Relaxed structures: I4/m Hf5Te4(110) on Pnma Co2Si(001)

2 cells of Hf5Te4(110) on 3 of Co2Si(001), with [001] along [010]; the film is strained by −3.0% and −4.6% in the plane and +3.1% along its normal. The learned potential PET-MAD placed the film on the substrate, for up to three pairs of terminations. DFT then relaxed up to 6 Å on each side of the interface, with the rest of the substrate held and the rest of the film rigid, and the same atoms of each slab alone.

The interface (48 Co, 20 Hf, 24 Si and 16 Te atoms), relaxed in r2SCAN+rVV10:
108
Lattice="3.6593 0 0 0 14.3931 0 0 0 40.96" pbc="T T F"
Co 0.914 1.403 6.639
Co 0.914 6.2 6.639
Co 0.914 10.998 6.639
Si 0.912 3.732 6.791
Si 0.912 8.529 6.791
Si 0.912 13.327 6.791
Co 2.743 0.183 7.555
Co 2.743 4.981 7.555
Co 2.743 9.779 7.555
Co 2.741 2.614 7.909
Co 2.741 7.412 7.909
Co 2.741 12.209 7.909
Si 0.913 1.503 8.823
Si 0.913 6.301 8.823
Si 0.913 11.098 8.823
Co 0.914 3.973 9.085
Co 0.914 8.771 9.085
Co 0.914 13.568 9.085
Co 2.743 0.811 9.926
Co 2.743 5.609 9.926
Co 2.743 10.407 9.926
Si 2.745 3.324 10.208
Si 2.745 8.122 10.208
Si 2.745 12.92 10.208
Co 0.915 2.221 11.025
Co 0.915 7.018 11.025
Co 0.915 11.816 11.025
Co 0.914 4.617 11.457
Co 0.914 9.415 11.457
Co 0.914 14.213 11.457
Si 2.744 0.953 12.223
Si 2.744 5.751 12.223
Si 2.744 10.549 12.223
Co 2.744 3.225 12.509
Co 2.744 8.023 12.509
Co 2.744 12.82 12.509
Co 0.915 1.573 13.414
Co 0.915 6.37 13.414
Co 0.915 11.168 13.414
Si 0.915 3.844 13.7
Si 0.915 8.642 13.7
Si 0.915 13.44 13.7
Co 2.744 0.196 14.471
Co 2.744 5.003 14.472
Co 2.744 9.792 14.494
Co 2.745 2.608 14.911
Co 2.745 7.413 14.929
Co 2.745 12.19 14.932
Si 0.915 1.473 15.7
Si 0.915 6.28 15.71
Si 0.915 11.044 15.731
Co 0.915 3.973 15.977
Co 0.915 8.762 16.049
Co 0.915 13.588 16.003
Co 2.745 0.86 16.833
Co 2.745 5.637 16.823
Co 2.745 10.408 16.887
Si 2.745 3.355 17.209
Si 2.745 12.948 17.168
Si 2.745 8.154 17.272
Co 0.915 6.951 18.019
Co 0.915 11.819 18.034
Co 0.915 2.208 18.062
Co 0.915 4.579 18.311
Co 0.915 14.233 18.451
Co 0.915 9.394 18.608
Si 2.745 1.06 19.017
Si 2.745 5.598 19.059
Si 2.745 10.736 19.087
Co 2.745 12.952 19.427
Co 2.745 7.75 19.542
Co 2.745 3.298 19.552
Hf 0.916 2.026 20.923
Te 0.916 7.309 21.313
Hf 2.746 9.505 21.412
Te 2.746 14.23 21.633
Te 2.746 3.996 22.059
Te 0.916 11.394 22.303
Hf 2.746 6.495 23.536
Hf 0.916 13.782 23.795
Hf 0.916 8.868 24.011
Hf 2.746 1.681 24.059
Hf 0.916 3.978 24.347
Hf 2.746 11.207 24.513
Te 0.916 6.443 25.8
Te 2.746 13.623 25.991
Hf 0.916 1.264 26.613
Te 2.746 3.452 26.646
Hf 2.746 8.461 26.613
Te 0.916 10.649 26.646
Hf 2.743 2.093 29.213
Te 2.745 7.106 29.172
Hf 0.913 9.29 29.213
Te 0.915 14.303 29.172
Te 0.915 4.093 29.981
Te 2.744 11.29 29.981
Hf 0.914 6.555 31.4
Hf 2.744 13.751 31.4
Hf 0.914 1.678 31.744
Hf 2.744 8.874 31.744
Hf 2.746 4.005 32.225
Hf 0.916 11.202 32.225
Te 2.741 6.418 33.708
Te 0.911 13.615 33.708
Hf 2.741 1.313 34.034
Hf 0.911 8.51 34.034
Te 0.914 3.414 34.437
Te 2.743 10.61 34.437

The strained slab of I4/m Hf5Te4(110) alone (20 Hf and 16 Te atoms), relaxed in r2SCAN+rVV10:
36
Lattice="3.6593 0 0 0 14.3931 0 0 0 26.88" pbc="T T F"
Te 2.748 0.01 6.911
Te 0.919 7.207 6.91
Hf 0.919 2.125 7.314
Hf 2.748 9.321 7.313
Te 2.748 4.208 7.655
Te 0.919 11.405 7.656
Hf 2.749 6.589 9.156
Hf 0.919 13.785 9.157
Hf 2.749 1.752 9.609
Hf 0.919 8.949 9.608
Hf 0.919 4.076 9.94
Hf 2.749 11.272 9.941
Te 0.919 6.504 11.392
Te 2.748 13.701 11.393
Hf 0.919 1.334 12.129
Hf 2.749 8.53 12.129
Te 2.749 3.521 12.163
Te 0.919 10.718 12.163
Hf 2.745 2.162 14.73
Te 2.747 7.176 14.689
Hf 0.916 9.359 14.73
Te 0.918 14.372 14.689
Te 0.918 4.162 15.498
Te 2.747 11.359 15.498
Hf 0.917 6.624 16.916
Hf 2.747 13.82 16.916
Hf 0.917 1.747 17.26
Hf 2.747 8.944 17.26
Hf 2.749 4.075 17.742
Hf 0.919 11.271 17.742
Te 2.744 6.487 19.225
Te 0.914 13.684 19.225
Hf 2.743 1.382 19.55
Hf 0.914 8.579 19.55
Te 0.916 3.483 19.953
Te 2.746 10.679 19.953
